Relaxed structures from a DFT study of the reaction Ge2H6(g) + H* → GeH3* + GeH4(g) (exchange with a surface group; the molecule's Ge atom gives one of its own H atoms to the leaving group, and takes the surface's) at a surface Si atom on H-covered Si(001)-2×1, strained by −1.5% in its plane

They can include metastable forms and reference structures, such as a clean host or a free molecule. Learned potentials proposed many of the starting structures, and made any amorphous part.

A slab (Ge2H54Si112), relaxed in r2SCAN+rVV10 with the first 64 atoms held:
168
Lattice="15.1441 0 0 0 15.1441 0 0 0 27.5" pbc="T T F"
H 1.893 0.771 6
H 5.679 0.771 6
H 9.465 0.771 6
H 13.251 0.771 6
H 1.893 3.015 6
H 5.679 3.015 6
H 9.465 3.015 6
H 13.251 3.015 6
H 1.893 4.557 6
H 5.679 4.557 6
H 9.465 4.557 6
H 13.251 4.557 6
H 1.893 6.801 6
H 5.679 6.801 6
H 9.465 6.801 6
H 13.251 6.801 6
H 1.893 8.343 6
H 5.679 8.343 6
H 9.465 8.343 6
H 13.251 8.343 6
H 1.893 10.587 6
H 5.679 10.587 6
H 9.465 10.587 6
H 13.251 10.587 6
H 1.893 12.129 6
H 5.679 12.129 6
H 9.465 12.129 6
H 13.251 12.129 6
H 1.893 14.373 6
H 5.679 14.373 6
H 9.465 14.373 6
H 13.251 14.373 6
Si 1.893 1.893 6.98
Si 5.679 1.893 6.98
Si 9.465 1.893 6.98
Si 13.251 1.893 6.98
Si 1.893 5.679 6.98
Si 5.679 5.679 6.98
Si 9.465 5.679 6.98
Si 13.251 5.679 6.98
Si 1.893 9.465 6.98
Si 5.679 9.465 6.98
Si 9.465 9.465 6.98
Si 13.251 9.465 6.98
Si 1.893 13.251 6.98
Si 5.679 13.251 6.98
Si 9.465 13.251 6.98
Si 13.251 13.251 6.98
Si 0 1.893 8.354
Si 3.786 1.893 8.354
Si 7.572 1.893 8.354
Si 11.358 1.893 8.354
Si 0 5.679 8.354
Si 3.786 5.679 8.354
Si 7.572 5.679 8.354
Si 11.358 5.679 8.354
Si 0 9.465 8.354
Si 3.786 9.465 8.354
Si 7.572 9.465 8.354
Si 11.358 9.465 8.354
Si 0 13.251 8.354
Si 3.786 13.251 8.354
Si 7.572 13.251 8.354
Si 11.358 13.251 8.354
Si 3.819 0 9.726
Si 7.539 0 9.726
Si 11.39 0 9.725
Si 15.112 0 9.725
Si 3.821 3.787 9.727
Si 7.538 3.786 9.727
Si 11.388 3.785 9.723
Si 15.114 3.785 9.723
Si 3.82 7.572 9.728
Si 7.538 7.572 9.728
Si 11.388 7.572 9.725
Si 15.114 7.572 9.725
Si 3.821 11.358 9.727
Si 7.538 11.358 9.727
Si 11.388 11.359 9.723
Si 15.114 11.359 9.723
Si 1.893 0 11.019
Si 9.465 0 11.019
Si 1.894 3.786 11.019
Si 9.464 3.785 11.019
Si 1.895 7.572 11.023
Si 9.463 7.572 11.023
Si 1.894 11.359 11.019
Si 9.464 11.358 11.019
Si 5.679 0 11.18
Si 13.251 0 11.175
Si 5.679 3.79 11.184
Si 13.251 3.78 11.168
Si 5.679 7.572 11.185
Si 13.251 7.572 11.172
Si 5.679 11.354 11.184
Si 13.251 11.364 11.168
Si 1.893 1.893 12.354
Si 9.465 1.893 12.354
Si 1.895 5.677 12.356
Si 9.463 5.677 12.356
Si 1.895 9.468 12.356
Si 9.463 9.467 12.356
Si 1.893 13.251 12.354
Si 9.465 13.251 12.354
Si 5.679 1.894 12.594
Si 13.252 1.892 12.587
Si 5.679 5.682 12.604
Si 13.251 5.671 12.574
Si 5.679 9.461 12.604
Si 13.251 9.473 12.573
Si 5.679 13.25 12.594
Si 13.251 13.252 12.586
Si 0.09 5.671 13.841
Si 11.268 5.671 13.84
Si 0.089 9.473 13.84
Si 11.268 9.473 13.841
Si 0.098 1.892 13.852
Si 3.685 1.893 13.855
Si 7.674 1.893 13.855
Si 11.261 1.892 13.85
Si 3.683 5.678 13.865
Si 7.676 5.677 13.867
Si 3.682 9.467 13.867
Si 7.675 9.466 13.866
Si 0.098 13.252 13.85
Si 3.684 13.25 13.854
Si 7.673 13.251 13.855
Si 11.261 13.252 13.851
Si 0.69 0 15.094
Si 3.092 0 15.096
Si 8.267 0 15.096
Si 10.669 0 15.094
Si 0.686 3.786 15.094
Si 3.087 3.783 15.1
Si 8.274 3.781 15.102
Si 10.674 3.785 15.093
Si 0.653 7.573 15.074
Si 3.044 7.572 15.083
Si 8.314 7.571 15.085
Si 10.705 7.572 15.075
Si 0.684 11.359 15.093
Si 3.085 11.363 15.102
Si 8.272 11.362 15.101
Si 10.673 11.358 15.094
H 0.131 -0.001 16.478
H 3.648 -0.001 16.481
H 7.711 0.001 16.481
H 11.228 0.001 16.478
H 0.13 3.79 16.479
H 3.636 3.774 16.487
H 7.725 3.77 16.489
H 11.236 3.788 16.476
H 5.678 5.835 16.514
H 0.104 7.572 16.463
H 3.526 7.571 16.495
H 7.831 7.573 16.496
H 11.254 7.572 16.463
H 5.686 9.299 16.524
H 0.122 11.356 16.476
H 3.633 11.374 16.489
H 7.723 11.371 16.488
H 11.232 11.355 16.478
Ge 5.653 6.356 17.951
Ge 5.699 8.768 17.958
H 4.386 5.831 18.62
H 6.961 9.288 18.642
H 6.87 5.789 18.678
H 4.476 9.331 18.678

A slab (Ge2H54Si112), relaxed in r2SCAN+rVV10 with the first 64 atoms held:
168
Lattice="15.1441 0 0 0 15.1441 0 0 0 27.5" pbc="T T F"
H 1.893 0.771 6
H 5.679 0.771 6
H 9.465 0.771 6
H 13.251 0.771 6
H 1.893 3.015 6
H 5.679 3.015 6
H 9.465 3.015 6
H 13.251 3.015 6
H 1.893 4.557 6
H 5.679 4.557 6
H 9.465 4.557 6
H 13.251 4.557 6
H 1.893 6.801 6
H 5.679 6.801 6
H 9.465 6.801 6
H 13.251 6.801 6
H 1.893 8.343 6
H 5.679 8.343 6
H 9.465 8.343 6
H 13.251 8.343 6
H 1.893 10.587 6
H 5.679 10.587 6
H 9.465 10.587 6
H 13.251 10.587 6
H 1.893 12.129 6
H 5.679 12.129 6
H 9.465 12.129 6
H 13.251 12.129 6
H 1.893 14.373 6
H 5.679 14.373 6
H 9.465 14.373 6
H 13.251 14.373 6
Si 1.893 1.893 6.98
Si 5.679 1.893 6.98
Si 9.465 1.893 6.98
Si 13.251 1.893 6.98
Si 1.893 5.679 6.98
Si 5.679 5.679 6.98
Si 9.465 5.679 6.98
Si 13.251 5.679 6.98
Si 1.893 9.465 6.98
Si 5.679 9.465 6.98
Si 9.465 9.465 6.98
Si 13.251 9.465 6.98
Si 1.893 13.251 6.98
Si 5.679 13.251 6.98
Si 9.465 13.251 6.98
Si 13.251 13.251 6.98
Si 0 1.893 8.354
Si 3.786 1.893 8.354
Si 7.572 1.893 8.354
Si 11.358 1.893 8.354
Si 0 5.679 8.354
Si 3.786 5.679 8.354
Si 7.572 5.679 8.354
Si 11.358 5.679 8.354
Si 0 9.465 8.354
Si 3.786 9.465 8.354
Si 7.572 9.465 8.354
Si 11.358 9.465 8.354
Si 0 13.251 8.354
Si 3.786 13.251 8.354
Si 7.572 13.251 8.354
Si 11.358 13.251 8.354
Si 3.818 0 9.725
Si 7.539 0 9.725
Si 11.393 0.001 9.723
Si 15.113 0 9.725
Si 3.818 3.786 9.725
Si 7.539 3.786 9.725
Si 11.393 3.785 9.723
Si 15.112 3.786 9.725
Si 3.819 7.573 9.727
Si 7.539 7.573 9.727
Si 11.389 7.573 9.727
Si 15.112 7.573 9.727
Si 3.819 11.357 9.727
Si 7.539 11.357 9.727
Si 11.389 11.357 9.727
Si 15.112 11.357 9.727
Si 1.893 0 11.02
Si 9.467 0.003 11.014
Si 1.893 3.786 11.02
Si 9.467 3.784 11.015
Si 1.893 7.573 11.021
Si 9.464 7.576 11.024
Si 1.894 11.357 11.022
Si 9.464 11.354 11.023
Si 5.678 0.001 11.176
Si 13.252 0.001 11.175
Si 5.678 3.785 11.175
Si 13.252 3.785 11.176
Si 5.679 7.575 11.181
Si 13.25 7.572 11.177
Si 5.679 11.355 11.18
Si 13.25 11.357 11.178
Si 9.47 5.676 12.346
Si 9.471 13.255 12.345
Si 1.893 1.893 12.354
Si 9.465 1.893 12.352
Si 1.893 5.679 12.354
Si 1.895 9.465 12.36
Si 9.458 9.465 12.369
Si 1.894 13.251 12.354
Si 5.679 1.893 12.59
Si 13.252 1.893 12.589
Si 5.676 5.678 12.586
Si 13.252 5.678 12.588
Si 5.679 9.466 12.602
Si 13.247 9.464 12.592
Si 5.676 13.252 12.587
Si 13.253 13.253 12.586
Si 7.674 5.672 13.836
Si 11.26 5.677 13.85
Si 7.675 13.258 13.835
Si 11.261 13.254 13.848
Si 0.1 1.893 13.853
Si 3.687 1.893 13.853
Si 7.672 1.893 13.851
Si 11.259 1.893 13.85
Si 0.098 5.678 13.852
Si 3.686 5.679 13.854
Si 0.096 9.464 13.853
Si 3.685 9.465 13.866
Si 7.665 9.467 13.879
Si 11.258 9.464 13.862
Si 0.098 13.252 13.851
Si 3.686 13.251 13.855
Si 0.692 0 15.095
Si 3.094 0 15.096
Si 8.265 -0.001 15.09
Si 10.666 0 15.092
Si 0.692 3.786 15.095
Si 3.094 3.786 15.095
Si 8.265 3.787 15.091
Si 10.666 3.785 15.092
Si 0.687 7.571 15.095
Si 3.088 7.568 15.1
Si 8.267 7.553 15.088
Si 10.668 7.565 15.099
Si 0.685 11.359 15.093
Si 3.085 11.361 15.099
Si 8.272 11.379 15.089
Si 10.671 11.365 15.097
H 0.134 -0.001 16.479
H 3.65 0.002 16.481
H 11.223 0 16.477
H 0.134 3.786 16.479
H 3.651 3.787 16.48
H 7.703 3.792 16.474
H 11.226 3.783 16.476
H 7.702 7.489 16.466
H 0.128 7.569 16.479
H 3.634 7.557 16.488
H 11.222 7.556 16.485
H 0.127 11.36 16.478
H 3.628 11.372 16.489
H 7.717 11.448 16.471
H 11.225 11.373 16.483
H 7.704 15.134 16.474
H 5.779 9.413 16.657
H 9.25 9.563 17.691
Ge 6 9.702 18.139
H 5.685 11.171 18.396
Ge 8.259 9.217 18.8
H 5.025 8.849 18.945
H 8.417 7.739 19.132
H 8.618 10.035 20.036

A slab (Ge2H54Si112), relaxed in r2SCAN+rVV10 with the first 64 atoms held:
168
Lattice="15.1441 0 0 0 15.1441 0 0 0 27.5" pbc="T T F"
H 1.893 0.771 6
H 5.679 0.771 6
H 9.465 0.771 6
H 13.251 0.771 6
H 1.893 3.015 6
H 5.679 3.015 6
H 9.465 3.015 6
H 13.251 3.015 6
H 1.893 4.557 6
H 5.679 4.557 6
H 9.465 4.557 6
H 13.251 4.557 6
H 1.893 6.801 6
H 5.679 6.801 6
H 9.465 6.801 6
H 13.251 6.801 6
H 1.893 8.343 6
H 5.679 8.343 6
H 9.465 8.343 6
H 13.251 8.343 6
H 1.893 10.587 6
H 5.679 10.587 6
H 9.465 10.587 6
H 13.251 10.587 6
H 1.893 12.129 6
H 5.679 12.129 6
H 9.465 12.129 6
H 13.251 12.129 6
H 1.893 14.373 6
H 5.679 14.373 6
H 9.465 14.373 6
H 13.251 14.373 6
Si 1.893 1.893 6.98
Si 5.679 1.893 6.98
Si 9.465 1.893 6.98
Si 13.251 1.893 6.98
Si 1.893 5.679 6.98
Si 5.679 5.679 6.98
Si 9.465 5.679 6.98
Si 13.251 5.679 6.98
Si 1.893 9.465 6.98
Si 5.679 9.465 6.98
Si 9.465 9.465 6.98
Si 13.251 9.465 6.98
Si 1.893 13.251 6.98
Si 5.679 13.251 6.98
Si 9.465 13.251 6.98
Si 13.251 13.251 6.98
Si 0 1.893 8.354
Si 3.786 1.893 8.354
Si 7.572 1.893 8.354
Si 11.358 1.893 8.354
Si 0 5.679 8.354
Si 3.786 5.679 8.354
Si 7.572 5.679 8.354
Si 11.358 5.679 8.354
Si 0 9.465 8.354
Si 3.786 9.465 8.354
Si 7.572 9.465 8.354
Si 11.358 9.465 8.354
Si 0 13.251 8.354
Si 3.786 13.251 8.354
Si 7.572 13.251 8.354
Si 11.358 13.251 8.354
Si 3.818 0 9.726
Si 7.54 0 9.726
Si 11.391 0 9.726
Si 15.112 0 9.726
Si 3.818 3.786 9.725
Si 7.539 3.786 9.725
Si 11.391 3.786 9.725
Si 15.112 3.786 9.726
Si 3.818 7.572 9.726
Si 7.54 7.572 9.726
Si 11.39 7.572 9.726
Si 15.111 7.572 9.726
Si 3.818 11.358 9.725
Si 7.539 11.358 9.725
Si 11.391 11.358 9.725
Si 15.112 11.358 9.726
Si 1.893 0 11.02
Si 9.465 0 11.019
Si 1.893 3.786 11.02
Si 9.465 3.785 11.018
Si 1.893 7.572 11.02
Si 9.465 7.572 11.021
Si 1.893 11.358 11.02
Si 9.466 11.359 11.018
Si 5.679 0 11.177
Si 13.251 0 11.178
Si 5.678 3.785 11.177
Si 13.251 3.786 11.178
Si 5.679 7.572 11.177
Si 13.25 7.572 11.179
Si 5.678 11.359 11.176
Si 13.251 11.358 11.178
Si 1.893 1.893 12.355
Si 9.465 1.893 12.354
Si 1.893 5.679 12.355
Si 9.466 5.676 12.353
Si 1.893 9.465 12.355
Si 9.466 9.468 12.353
Si 1.893 13.251 12.355
Si 9.465 13.251 12.354
Si 5.679 1.893 12.59
Si 13.251 1.893 12.59
Si 5.678 5.678 12.589
Si 13.25 5.679 12.591
Si 5.678 9.466 12.589
Si 13.25 9.465 12.592
Si 5.679 13.251 12.59
Si 13.251 13.251 12.59
Si 7.671 9.471 13.849
Si 0.099 1.893 13.853
Si 3.687 1.893 13.853
Si 7.672 1.894 13.852
Si 11.258 1.894 13.853
Si 0.099 5.679 13.854
Si 3.687 5.679 13.853
Si 7.671 5.674 13.85
Si 11.257 5.678 13.855
Si 0.099 9.465 13.854
Si 3.687 9.465 13.854
Si 11.257 9.466 13.855
Si 0.099 13.251 13.853
Si 3.687 13.251 13.853
Si 7.672 13.25 13.853
Si 11.258 13.251 13.853
Si 0.692 0 15.095
Si 3.094 0 15.095
Si 8.264 0 15.094
Si 10.666 0 15.094
Si 0.692 3.786 15.096
Si 3.094 3.786 15.096
Si 8.264 3.784 15.099
Si 10.666 3.785 15.099
Si 0.693 7.572 15.096
Si 3.095 7.572 15.096
Si 8.261 7.573 15.081
Si 10.666 7.572 15.096
Si 0.693 11.358 15.096
Si 3.094 11.358 15.096
Si 8.264 11.36 15.099
Si 10.666 11.36 15.099
H 7.663 7.574 16.449
H 0.135 0 16.48
H 3.651 0.001 16.48
H 7.707 0 16.478
H 11.222 0.001 16.479
H 0.135 3.786 16.481
H 3.652 3.787 16.48
H 7.699 3.778 16.481
H 11.229 3.78 16.482
H 0.136 7.572 16.481
H 3.653 7.572 16.48
H 11.24 7.571 16.472
H 0.135 11.358 16.481
H 3.652 11.358 16.48
H 7.7 11.364 16.481
H 11.229 11.366 16.482
H 9.578 5.815 17.712
H 9.633 9.324 17.739
H 7.425 9.31 18.84
H 7.403 5.849 18.879
Ge 8.836 6.367 18.926
Ge 8.849 8.776 18.928
H 9.507 5.823 20.183
H 9.487 9.31 20.206

A slab (GeH50Si112), relaxed in r2SCAN+rVV10 with the first 64 atoms held:
163
Lattice="15.1441 0 0 0 15.1441 0 0 0 27.5" pbc="T T F"
H 1.893 0.771 6
H 5.679 0.771 6
H 9.465 0.771 6
H 13.251 0.771 6
H 1.893 3.015 6
H 5.679 3.015 6
H 9.465 3.015 6
H 13.251 3.015 6
H 1.893 4.557 6
H 5.679 4.557 6
H 9.465 4.557 6
H 13.251 4.557 6
H 1.893 6.801 6
H 5.679 6.801 6
H 9.465 6.801 6
H 13.251 6.801 6
H 1.893 8.343 6
H 5.679 8.343 6
H 9.465 8.343 6
H 13.251 8.343 6
H 1.893 10.587 6
H 5.679 10.587 6
H 9.465 10.587 6
H 13.251 10.587 6
H 1.893 12.129 6
H 5.679 12.129 6
H 9.465 12.129 6
H 13.251 12.129 6
H 1.893 14.373 6
H 5.679 14.373 6
H 9.465 14.373 6
H 13.251 14.373 6
Si 1.893 1.893 6.98
Si 5.679 1.893 6.98
Si 9.465 1.893 6.98
Si 13.251 1.893 6.98
Si 1.893 5.679 6.98
Si 5.679 5.679 6.98
Si 9.465 5.679 6.98
Si 13.251 5.679 6.98
Si 1.893 9.465 6.98
Si 5.679 9.465 6.98
Si 9.465 9.465 6.98
Si 13.251 9.465 6.98
Si 1.893 13.251 6.98
Si 5.679 13.251 6.98
Si 9.465 13.251 6.98
Si 13.251 13.251 6.98
Si 0 1.893 8.354
Si 3.786 1.893 8.354
Si 7.572 1.893 8.354
Si 11.358 1.893 8.354
Si 0 5.679 8.354
Si 3.786 5.679 8.354
Si 7.572 5.679 8.354
Si 11.358 5.679 8.354
Si 0 9.465 8.354
Si 3.786 9.465 8.354
Si 7.572 9.465 8.354
Si 11.358 9.465 8.354
Si 0 13.251 8.354
Si 3.786 13.251 8.354
Si 7.572 13.251 8.354
Si 11.358 13.251 8.354
Si 3.818 0 9.726
Si 7.54 0 9.726
Si 11.39 0 9.726
Si 15.111 0 9.726
Si 3.818 3.786 9.726
Si 7.539 3.786 9.726
Si 11.39 3.786 9.726
Si 15.111 3.786 9.726
Si 3.818 7.572 9.726
Si 7.539 7.572 9.726
Si 11.391 7.572 9.725
Si 15.112 7.572 9.726
Si 3.819 11.358 9.726
Si 7.54 11.358 9.726
Si 11.393 11.359 9.724
Si 15.113 11.358 9.726
Si 1.893 -0.001 11.02
Si 9.465 0.001 11.02
Si 1.893 3.786 11.02
Si 9.464 3.787 11.02
Si 1.893 7.572 11.021
Si 9.465 7.572 11.018
Si 1.894 11.357 11.021
Si 9.468 11.362 11.015
Si 5.679 0 11.178
Si 13.251 0 11.178
Si 5.679 3.786 11.178
Si 13.25 3.786 11.177
Si 5.678 7.572 11.177
Si 13.251 7.572 11.178
Si 5.679 11.358 11.178
Si 13.252 11.358 11.177
Si 9.471 9.469 12.345
Si 1.893 1.893 12.355
Si 9.465 1.894 12.355
Si 1.891 5.678 12.354
Si 9.462 5.68 12.355
Si 1.896 9.464 12.357
Si 1.893 13.25 12.355
Si 9.465 13.252 12.355
Si 5.678 1.893 12.59
Si 13.25 1.893 12.591
Si 5.677 5.679 12.591
Si 13.248 5.678 12.59
Si 5.679 9.464 12.59
Si 13.251 9.465 12.59
Si 5.679 13.251 12.59
Si 13.251 13.251 12.591
Si 7.679 9.465 13.838
Si 0.099 1.892 13.853
Si 3.686 1.892 13.854
Si 7.67 1.894 13.853
Si 11.258 1.893 13.855
Si 0.096 5.677 13.852
Si 3.684 5.678 13.854
Si 7.669 5.683 13.855
Si 11.255 5.678 13.853
Si 0.099 9.465 13.852
Si 3.689 9.463 13.859
Si 11.257 9.466 13.853
Si 0.099 13.25 13.854
Si 3.687 13.25 13.854
Si 7.671 13.251 13.853
Si 11.258 13.251 13.854
Si 0.692 -0.001 15.096
Si 3.094 -0.001 15.096
Si 8.263 0 15.095
Si 10.665 0 15.096
Si 0.691 3.785 15.095
Si 3.093 3.785 15.096
Si 8.261 3.787 15.096
Si 10.663 3.787 15.096
Si 0.687 7.571 15.093
Si 3.087 7.569 15.097
Si 8.255 7.579 15.1
Si 10.658 7.572 15.092
Si 0.693 11.357 15.097
Si 3.095 11.357 15.098
Si 8.262 11.354 15.091
Si 10.664 11.357 15.096
H 0.135 -0.001 16.48
H 3.651 0.001 16.481
H 7.706 -0.001 16.48
H 11.222 0 16.481
H 0.133 3.785 16.48
H 3.651 3.787 16.481
H 7.706 3.778 16.482
H 11.22 3.789 16.481
H 0.13 7.571 16.478
H 3.632 7.563 16.486
H 11.21 7.573 16.479
H 7.702 11.346 16.475
H 0.135 11.356 16.481
H 3.652 11.359 16.483
H 11.22 11.356 16.481
H 6.033 8.522 17.242
Ge 7.32 7.701 17.283
H 6.993 6.315 17.833
H 8.29 8.386 18.242
